Relaxed structures: Cmcm NiB(010) on Cmc21 Si2N2O(010)

10 cells of NiB(010) on 2 of Si2N2O(010), with [301] along [100]; the film is strained by +3.9% and −3.7% in the plane and +0.5% along its normal. The learned potential PET-MAD placed the film on the substrate, for up to three pairs of terminations. DFT then relaxed up to 6 Å on each side of the interface, with the rest of the substrate held and the rest of the film rigid, and the same atoms of each slab alone.

The interface (60 B, 56 N, 60 Ni, 28 O and 56 Si atoms), relaxed in r2SCAN+rVV10:
260
Lattice="0 8.8743 0 -9.6977 0 0 0 0 43.2" pbc="T T F"
N -6.551 2.575 7.149
N -1.703 2.575 7.149
O -9.278 4.437 7.133
O -4.429 4.437 7.133
N -6.549 6.303 7.144
N -1.7 6.303 7.144
Si -5.048 2.983 7.505
Si -0.199 2.983 7.505
Si -5.047 5.891 7.504
Si -0.198 5.891 7.504
O -7.172 0.001 8.041
O -2.323 0.001 8.041
Si -7.257 1.605 8.312
Si -2.408 1.605 8.312
Si -7.256 7.27 8.31
Si -2.407 7.27 8.31
N -8.926 2.058 8.529
N -4.077 2.058 8.529
N -8.926 6.817 8.527
N -4.077 6.817 8.527
N -6.528 1.896 9.896
N -1.68 1.896 9.896
N -6.528 6.978 9.896
N -1.679 6.978 9.896
Si -4.851 1.571 10.024
Si -0.002 1.571 10.024
Si -4.85 7.303 10.021
Si -0.001 7.303 10.021
O -9.392 0 10.265
O -4.543 0 10.265
O -7.032 4.436 10.766
O -2.184 4.436 10.766
Si -7.271 2.857 11.109
Si -2.422 2.857 11.109
Si -7.271 6.016 11.11
Si -2.422 6.016 11.11
N -8.947 2.496 11.266
N -4.098 2.496 11.266
N -8.947 6.38 11.266
N -4.098 6.38 11.266
N -6.524 2.507 12.627
N -1.675 2.507 12.627
N -6.524 6.367 12.627
N -1.675 6.367 12.627
Si -4.85 2.869 12.774
Si -0.001 2.869 12.774
Si -4.85 6.005 12.774
Si -0.001 6.005 12.774
O -9.443 4.437 13.115
O -4.594 4.437 13.115
O -7.019 0 13.518
O -2.17 0 13.518
Si -7.274 1.568 13.859
Si -2.425 1.568 13.859
Si -7.274 7.306 13.859
Si -2.425 7.306 13.859
N -8.948 1.93 14.007
N -4.1 1.93 14.007
N -8.948 6.944 14.007
N -4.1 6.944 14.007
N -6.524 1.93 15.372
N -1.675 1.93 15.372
N -6.524 6.944 15.372
N -1.675 6.944 15.372
Si -4.85 1.568 15.519
Si -0.001 1.568 15.519
Si -4.85 7.306 15.519
Si -0.001 7.306 15.519
O -9.443 0 15.86
O -4.594 0 15.86
O -7.019 4.437 16.263
O -2.17 4.437 16.263
Si -7.274 2.869 16.604
Si -2.425 2.869 16.604
Si -7.274 6.005 16.604
Si -2.425 6.005 16.604
N -8.948 2.507 16.751
N -4.1 2.507 16.751
N -8.948 6.367 16.751
N -4.1 6.367 16.751
N -6.524 2.507 18.116
N -1.675 2.507 18.116
N -6.524 6.367 18.116
N -1.675 6.367 18.116
Si -4.85 2.869 18.264
Si -0.001 2.869 18.264
Si -4.85 6.005 18.264
Si -0.001 6.005 18.264
O -9.443 4.437 18.604
O -4.594 4.437 18.604
O -7.019 0 19.008
O -2.17 0 19.008
Si -7.274 1.568 19.348
Si -2.425 1.568 19.348
Si -7.274 7.306 19.348
Si -2.425 7.306 19.348
N -8.948 1.93 19.496
N -4.1 1.93 19.496
N -8.948 6.944 19.496
N -4.1 6.944 19.496
N -6.531 1.923 20.873
N -1.668 1.92 20.864
N -6.526 6.941 20.855
N -1.678 6.939 20.872
Si -9.69 1.566 21.02
Si -4.854 1.566 21.003
Si -4.854 7.319 20.994
Si -0.003 7.301 21.008
O -4.599 0.001 21.34
O -9.428 8.865 21.36
O -6.992 4.426 21.735
O -2.169 4.42 21.787
Si -2.408 2.842 22.119
Si -7.283 2.867 22.114
Si -7.292 5.983 22.061
Si -2.414 5.991 22.11
N -8.962 2.532 22.249
N -4.084 2.478 22.229
N -8.972 6.293 22.201
N -4.082 6.397 22.223
N -1.667 2.44 23.64
N -6.515 2.561 23.631
N -6.525 6.386 23.566
Si -4.841 2.86 23.727
Si -4.883 5.966 23.66
N -1.675 6.311 23.655
Si -9.686 2.808 23.815
Si -9.677 5.991 23.759
O -4.564 4.438 23.973
O -9.473 4.417 24.18
O -2.356 8.802 24.439
O -6.834 0.05 24.475
Si -2.541 1.527 24.844
N -8.962 7.092 24.823
Si -7.303 7.379 24.757
Si -7.205 1.607 24.905
N -8.869 1.863 24.945
Si -2.377 7.231 24.915
N -4.16 2.018 25.01
N -4.099 6.762 25.015
B -4.861 7.281 26.085
Ni -9.018 1.171 26.745
Ni -4.604 2.993 26.726
Ni -9.416 7.428 26.679
Ni -5.654 0.057 26.849
Ni -7.64 3.971 26.814
Ni -0.949 4.682 26.81
Ni -3.8 5.547 26.775
Ni -6.645 6.635 26.843
Ni -1.831 2.024 26.938
Ni -2.909 8.436 26.947
B -6.748 1.977 27
B -1.881 6.637 26.985
B -9.647 2.981 27.346
B -2.811 3.852 27.301
B -5.702 4.773 27.283
B -8.638 5.653 27.33
B -0.949 0.236 27.388
B -7.692 8.352 27.357
B -3.821 1.217 27.452
B -0.458 6.115 28.146
B -5.325 1.64 28.177
B -8.131 2.514 28.156
B -3.324 6.96 28.24
B -1.381 3.454 28.342
B -4.29 4.312 28.279
B -7.144 5.215 28.279
B -9.163 8.724 28.304
B -2.344 0.764 28.436
B -6.236 7.866 28.411
Ni -7.184 0.798 28.844
Ni -6.223 3.383 28.824
Ni -0.401 1.657 28.935
Ni -3.307 2.56 28.925
Ni -9.129 4.317 28.853
Ni -2.347 5.245 28.873
Ni -5.233 6.119 28.889
Ni -8.158 6.962 28.879
Ni -1.42 7.79 28.879
Ni -4.335 8.694 28.939
Ni -2.356 0.745 30.421
Ni -5.278 1.651 30.369
Ni -8.166 2.544 30.356
Ni -1.358 3.445 30.395
Ni -4.287 4.313 30.386
Ni -7.202 5.182 30.372
Ni -0.405 6.074 30.359
Ni -3.329 6.959 30.385
Ni -6.247 7.868 30.409
Ni -9.123 8.74 30.376
B -6.231 3.418 30.936
B -7.202 0.776 30.96
B -0.402 1.646 30.978
B -3.325 2.538 30.977
B -9.133 4.311 30.956
B -2.343 5.202 30.953
B -5.259 6.083 30.957
B -8.175 6.964 30.967
B -1.373 7.84 30.96
B -4.298 8.743 30.968
B -5.744 0.315 31.962
B -8.653 1.202 31.962
B -1.865 2.09 31.962
B -4.774 2.977 31.962
B -7.684 3.865 31.962
B -0.895 4.752 31.962
B -3.804 5.639 31.962
B -6.714 6.527 31.962
B -9.623 7.414 31.962
B -2.835 8.302 31.962
Ni -0.898 0.314 32.532
Ni -3.807 1.202 32.532
Ni -6.717 2.089 32.532
Ni -9.626 2.976 32.532
Ni -2.838 3.864 32.532
Ni -5.747 4.751 32.532
Ni -8.656 5.639 32.532
Ni -1.868 6.526 32.532
Ni -4.777 7.414 32.532
Ni -7.686 8.301 32.532
Ni -5.746 0.315 34.023
Ni -8.655 1.203 34.023
Ni -1.867 2.09 34.023
Ni -4.776 2.978 34.023
Ni -7.685 3.865 34.023
Ni -0.897 4.753 34.023
Ni -3.806 5.64 34.023
Ni -6.716 6.527 34.023
Ni -9.625 7.415 34.023
Ni -2.837 8.302 34.023
B -0.896 0.317 34.639
B -3.805 1.205 34.639
B -6.715 2.092 34.639
B -9.624 2.979 34.639
B -2.836 3.867 34.639
B -5.745 4.754 34.639
B -8.654 5.642 34.639
B -1.866 6.529 34.639
B -4.775 7.417 34.639
B -7.684 8.304 34.639
B -2.35 0.76 35.655
B -5.26 1.648 35.655
B -8.169 2.535 35.655
B -1.381 3.423 35.655
B -4.29 4.31 35.655
B -7.199 5.197 35.655
B -0.411 6.085 35.655
B -3.32 6.972 35.655
B -6.229 7.86 35.655
B -9.139 8.747 35.655
Ni -7.198 0.762 36.083
Ni -0.41 1.65 36.083
Ni -3.319 2.537 36.083
Ni -6.228 3.425 36.083
Ni -9.138 4.312 36.083
Ni -2.349 5.199 36.083
Ni -5.259 6.087 36.083
Ni -8.168 6.974 36.083
Ni -1.38 7.862 36.083
Ni -4.289 8.749 36.083

The strained slab of Cmcm NiB(010) alone (60 B and 60 Ni atoms), relaxed in r2SCAN+rVV10:
120
Lattice="0 8.8743 0 -9.6977 0 0 0 0 22.4" pbc="T T F"
Ni -5.734 0.299 6.588
Ni -8.643 1.187 6.588
Ni -1.855 2.074 6.588
Ni -4.764 2.961 6.588
Ni -7.673 3.849 6.588
Ni -0.885 4.736 6.588
Ni -3.794 5.624 6.588
Ni -6.704 6.511 6.588
Ni -9.613 7.399 6.588
Ni -2.825 8.286 6.588
B -0.885 0.299 6.979
B -3.794 1.187 6.979
B -6.704 2.074 6.979
B -9.613 2.962 6.979
B -2.824 3.849 6.979
B -5.734 4.737 6.979
B -8.643 5.624 6.979
B -1.855 6.511 6.979
B -4.764 7.399 6.979
B -7.673 8.286 6.979
B -2.34 0.743 8.009
B -5.249 1.63 8.009
B -8.158 2.518 8.009
B -1.37 3.405 8.009
B -4.279 4.293 8.009
B -7.188 5.18 8.009
B -0.4 6.067 8.009
B -3.309 6.955 8.009
B -6.219 7.842 8.009
B -9.128 8.73 8.009
Ni -7.188 0.743 8.63
Ni -0.4 1.631 8.63
Ni -3.309 2.518 8.63
Ni -6.218 3.405 8.63
Ni -9.128 4.293 8.63
Ni -2.339 5.18 8.63
Ni -5.248 6.068 8.63
Ni -8.158 6.955 8.63
Ni -1.369 7.843 8.63
Ni -4.279 8.73 8.63
Ni -2.339 0.743 10.118
Ni -5.248 1.631 10.118
Ni -8.158 2.518 10.118
Ni -1.369 3.405 10.118
Ni -4.279 4.293 10.118
Ni -7.188 5.18 10.118
Ni -0.4 6.068 10.118
Ni -3.309 6.955 10.118
Ni -6.218 7.843 10.118
Ni -9.127 8.73 10.118
B -7.189 0.743 10.692
B -0.4 1.63 10.692
B -3.31 2.517 10.692
B -6.219 3.405 10.692
B -9.128 4.292 10.692
B -2.34 5.18 10.692
B -5.249 6.067 10.692
B -8.159 6.955 10.692
B -1.37 7.842 10.692
B -4.279 8.729 10.692
B -5.734 0.299 11.695
B -8.643 1.187 11.695
B -1.855 2.074 11.695
B -4.764 2.962 11.695
B -7.674 3.849 11.695
B -0.885 4.737 11.695
B -3.795 5.624 11.695
B -6.704 6.512 11.695
B -9.613 7.399 11.695
B -2.825 8.286 11.695
Ni -0.888 0.299 12.264
Ni -3.797 1.186 12.264
Ni -6.707 2.074 12.264
Ni -9.616 2.961 12.264
Ni -2.828 3.848 12.264
Ni -5.737 4.736 12.264
Ni -8.646 5.623 12.264
Ni -1.858 6.511 12.264
Ni -4.767 7.398 12.264
Ni -7.677 8.286 12.264
Ni -5.736 0.3 13.756
Ni -8.645 1.187 13.756
Ni -1.857 2.075 13.756
Ni -4.766 2.962 13.756
Ni -7.675 3.85 13.756
Ni -0.887 4.737 13.756
Ni -3.796 5.625 13.756
Ni -6.706 6.512 13.756
Ni -9.615 7.399 13.756
Ni -2.827 8.287 13.756
B -0.886 0.302 14.371
B -3.795 1.189 14.371
B -6.705 2.076 14.371
B -9.614 2.964 14.371
B -2.826 3.851 14.371
B -5.735 4.739 14.371
B -8.644 5.626 14.371
B -1.856 6.514 14.371
B -4.765 7.401 14.371
B -7.675 8.289 14.371
B -2.341 0.745 15.387
B -5.25 1.632 15.387
B -8.159 2.52 15.387
B -1.371 3.407 15.387
B -4.28 4.295 15.387
B -7.189 5.182 15.387
B -0.401 6.07 15.387
B -3.31 6.957 15.387
B -6.22 7.844 15.387
B -9.129 8.732 15.387
Ni -7.188 0.747 15.815
Ni -0.4 1.634 15.815
Ni -3.309 2.522 15.815
Ni -6.218 3.409 15.815
Ni -9.128 4.296 15.815
Ni -2.34 5.184 15.815
Ni -5.249 6.071 15.815
Ni -8.158 6.959 15.815
Ni -1.37 7.846 15.815
Ni -4.279 8.734 15.815

The interface (60 B, 56 N, 60 Ni, 28 O and 56 Si atoms), relaxed in r2SCAN+rVV10:
260
Lattice="0 8.8743 0 -9.6977 0 0 0 0 43.2" pbc="T T F"
O -6.757 0.002 6.825
O -1.908 0.002 6.825
N -8.96 1.727 7.368
N -4.111 1.727 7.368
N -8.959 7.149 7.369
N -4.11 7.149 7.369
Si -7.415 1.341 7.498
Si -2.566 1.341 7.498
Si -7.413 7.535 7.495
Si -2.564 7.535 7.495
N -6.498 1.956 8.742
N -1.649 1.956 8.742
N -6.497 6.92 8.74
N -1.649 6.92 8.74
Si -9.667 1.547 8.876
Si -4.818 1.547 8.876
Si -9.666 7.331 8.876
Si -4.817 7.331 8.876
O -9.58 0.002 9.436
O -4.731 0.002 9.436
O -6.981 4.438 9.629
O -2.132 4.438 9.629
Si -7.281 2.892 9.982
Si -2.432 2.892 9.982
Si -7.281 5.984 9.982
Si -2.433 5.984 9.982
N -8.947 2.534 10.11
N -4.098 2.534 10.11
N -8.948 6.344 10.11
N -4.099 6.344 10.11
N -6.524 2.513 11.48
N -1.675 2.513 11.48
N -6.523 6.363 11.479
N -1.674 6.363 11.479
Si -4.849 2.872 11.624
Si 0 2.872 11.624
Si -4.849 6.002 11.624
Si 0 6.002 11.624
O -9.451 4.437 11.981
O -4.603 4.437 11.981
O -7.019 0 12.365
O -2.17 0 12.365
Si -7.274 1.568 12.705
Si -2.425 1.568 12.705
Si -7.274 7.306 12.705
Si -2.425 7.306 12.705
N -8.948 1.93 12.853
N -4.1 1.93 12.853
N -8.948 6.944 12.853
N -4.1 6.944 12.853
N -6.524 1.93 14.218
N -1.675 1.93 14.218
N -6.524 6.944 14.218
N -1.675 6.944 14.218
Si -4.85 1.568 14.365
Si -0.001 1.568 14.365
Si -4.85 7.306 14.365
Si -0.001 7.306 14.365
O -9.443 0 14.706
O -4.594 0 14.706
O -7.019 4.437 15.11
O -2.17 4.437 15.11
Si -7.274 2.869 15.45
Si -2.425 2.869 15.45
Si -7.274 6.005 15.45
Si -2.425 6.005 15.45
N -8.948 2.507 15.598
N -4.1 2.507 15.598
N -8.948 6.367 15.598
N -4.1 6.367 15.598
N -6.524 2.507 16.963
N -1.675 2.507 16.963
N -6.524 6.367 16.963
N -1.675 6.367 16.963
Si -4.85 2.869 17.11
Si -0.001 2.869 17.11
Si -4.85 6.005 17.11
Si -0.001 6.005 17.11
O -9.443 4.437 17.451
O -4.594 4.437 17.451
O -7.019 0 17.854
O -2.17 0 17.854
Si -7.274 1.568 18.195
Si -2.425 1.568 18.195
Si -7.274 7.306 18.195
Si -2.425 7.306 18.195
N -8.948 1.93 18.342
N -4.1 1.93 18.342
N -8.948 6.944 18.342
N -4.1 6.944 18.342
N -6.524 1.93 19.707
N -1.675 1.93 19.707
N -6.524 6.944 19.707
N -1.675 6.944 19.707
Si -4.85 1.568 19.855
Si -0.001 1.568 19.855
Si -4.85 7.306 19.855
Si -0.001 7.306 19.855
O -9.451 -0.001 20.188
O -4.591 0.001 20.198
O -7.022 4.441 20.618
O -2.165 4.431 20.626
Si -2.428 2.86 20.948
Si -2.42 6.007 20.945
Si -7.273 2.867 20.951
Si -7.266 6.014 20.95
N -8.942 2.483 21.093
N -4.106 2.513 21.085
N -8.94 6.382 21.094
N -4.092 6.376 21.086
N -1.661 6.374 22.448
N -1.675 2.45 22.455
N -6.533 2.527 22.476
N -6.505 6.409 22.455
Si -4.868 2.907 22.582
Si -0.017 2.852 22.585
Si -4.85 6.021 22.591
Si -0.001 5.971 22.584
O -9.489 4.409 22.875
O -4.604 4.462 22.917
O -7.335 0.039 23.074
O -2.222 8.827 23.404
Si -7.298 7.387 23.643
Si -2.452 1.541 23.698
Si -7.299 1.552 23.692
N -4.077 2.052 23.83
Si -2.393 7.23 23.754
N -8.954 2.043 23.889
N -8.87 6.733 23.878
N -4.082 6.897 23.854
N -6.463 1.71 25.161
N -1.607 6.725 25.187
N -6.527 7.398 25.15
Si -0.097 1.542 25.278
Si -4.812 1.645 25.312
N -1.778 1.869 25.261
Si -9.677 7.133 25.315
Si -4.869 7.457 25.256
O -9.504 8.785 25.295
O -4.164 0.098 25.49
Ni -2.707 0.679 26.767
Ni -2.254 3.189 26.937
Ni -1.772 5.787 26.913
Ni -7.096 7.595 27.025
Ni -6.588 1.37 27.086
Ni -5.304 4.151 27.12
Ni -8.238 4.862 27.114
Ni -9.11 2.303 27.274
B -4.33 2.28 27.341
Ni -4.371 6.657 27.289
Ni -0.365 8.681 27.276
B -9.218 6.715 27.379
B -0.47 4.102 27.538
B -7.244 3.205 27.636
B -3.42 4.853 27.575
B -6.304 5.802 27.604
B -2.393 7.622 27.551
B -8.213 0.498 27.775
B -1.294 1.519 27.779
B -5.382 8.386 27.813
B -3.77 8.255 28.347
B -2.921 1.845 28.478
B -5.761 2.718 28.496
B -1.933 4.499 28.522
B -7.791 6.269 28.503
B -0.956 7.137 28.467
B -6.786 0.023 28.652
B -8.7 3.7 28.667
B -4.847 5.316 28.687
B -9.614 1.007 28.782
Ni -4.789 1.013 29.09
Ni -0.023 5.433 29.138
Ni -1.959 0.07 29.181
Ni -3.865 3.556 29.163
Ni -6.774 4.501 29.234
Ni -2.872 6.285 29.169
Ni -8.721 7.988 29.214
Ni -7.694 1.897 29.262
Ni -0.914 2.812 29.25
Ni -5.939 7.041 29.256
Ni -6.743 0.062 30.702
Ni -9.685 0.951 30.745
Ni -2.879 1.84 30.677
Ni -5.777 2.723 30.689
Ni -8.708 3.659 30.722
Ni -1.948 4.521 30.689
Ni -4.808 5.373 30.713
Ni -7.813 6.245 30.715
Ni -0.988 7.161 30.675
Ni -3.889 8.068 30.66
B -1.937 0.059 31.267
B -4.828 0.958 31.257
B -7.735 1.845 31.299
B -0.959 2.747 31.295
B -3.86 3.602 31.264
B -6.769 4.502 31.286
B -0.01 5.399 31.268
B -2.9 6.295 31.259
B -5.81 7.158 31.288
B -8.72 8.04 31.283
B -3.383 0.511 32.277
B -6.292 1.398 32.277
B -9.202 2.286 32.277
B -2.413 3.173 32.277
B -5.323 4.061 32.277
B -8.232 4.948 32.277
B -1.444 5.835 32.277
B -4.353 6.723 32.277
B -7.262 7.61 32.277
B -0.474 8.498 32.277
Ni -8.235 0.51 32.846
Ni -1.447 1.398 32.846
Ni -4.356 2.285 32.846
Ni -7.265 3.172 32.846
Ni -0.477 4.06 32.846
Ni -3.386 4.947 32.846
Ni -6.295 5.835 32.846
Ni -9.205 6.722 32.846
Ni -2.416 7.61 32.846
Ni -5.326 8.497 32.846
Ni -3.385 0.511 34.338
Ni -6.294 1.399 34.338
Ni -9.204 2.286 34.338
Ni -2.415 3.174 34.338
Ni -5.324 4.061 34.338
Ni -8.234 4.949 34.338
Ni -1.446 5.836 34.338
Ni -4.355 6.723 34.338
Ni -7.264 7.611 34.338
Ni -0.476 8.498 34.338
B -8.233 0.513 34.953
B -1.444 1.401 34.953
B -4.354 2.288 34.953
B -7.263 3.175 34.953
B -0.475 4.063 34.953
B -3.384 4.95 34.953
B -6.293 5.838 34.953
B -9.203 6.725 34.953
B -2.414 7.612 34.953
B -5.324 8.5 34.953
B -6.778 0.069 35.97
B -9.687 0.956 35.97
B -2.899 1.844 35.97
B -5.808 2.731 35.97
B -8.718 3.619 35.97
B -1.929 4.506 35.97
B -4.838 5.394 35.97
B -7.748 6.281 35.97
B -0.959 7.168 35.97
B -3.869 8.056 35.97
Ni -1.928 0.071 36.397
Ni -4.837 0.958 36.397
Ni -7.747 1.846 36.397
Ni -0.958 2.733 36.397
Ni -3.868 3.621 36.397
Ni -6.777 4.508 36.397
Ni -9.686 5.395 36.397
Ni -2.898 6.283 36.397
Ni -5.807 7.17 36.397
Ni -8.716 8.058 36.397
